Relaxed crystal structures

La2ZrN3 (P-3m1), relaxed in r2SCAN:
{"group": "P-3m1", "cell": {"a": 3.489, "c": 9.011}, "sites": [["La", "2d", "1/3", "2/3", 0.3265], ["Zr", "1a", 0, 0, 0], ["N", "1b", 0, 0, 0.5], ["N", "2d", "1/3", "2/3", 0.8683]]}
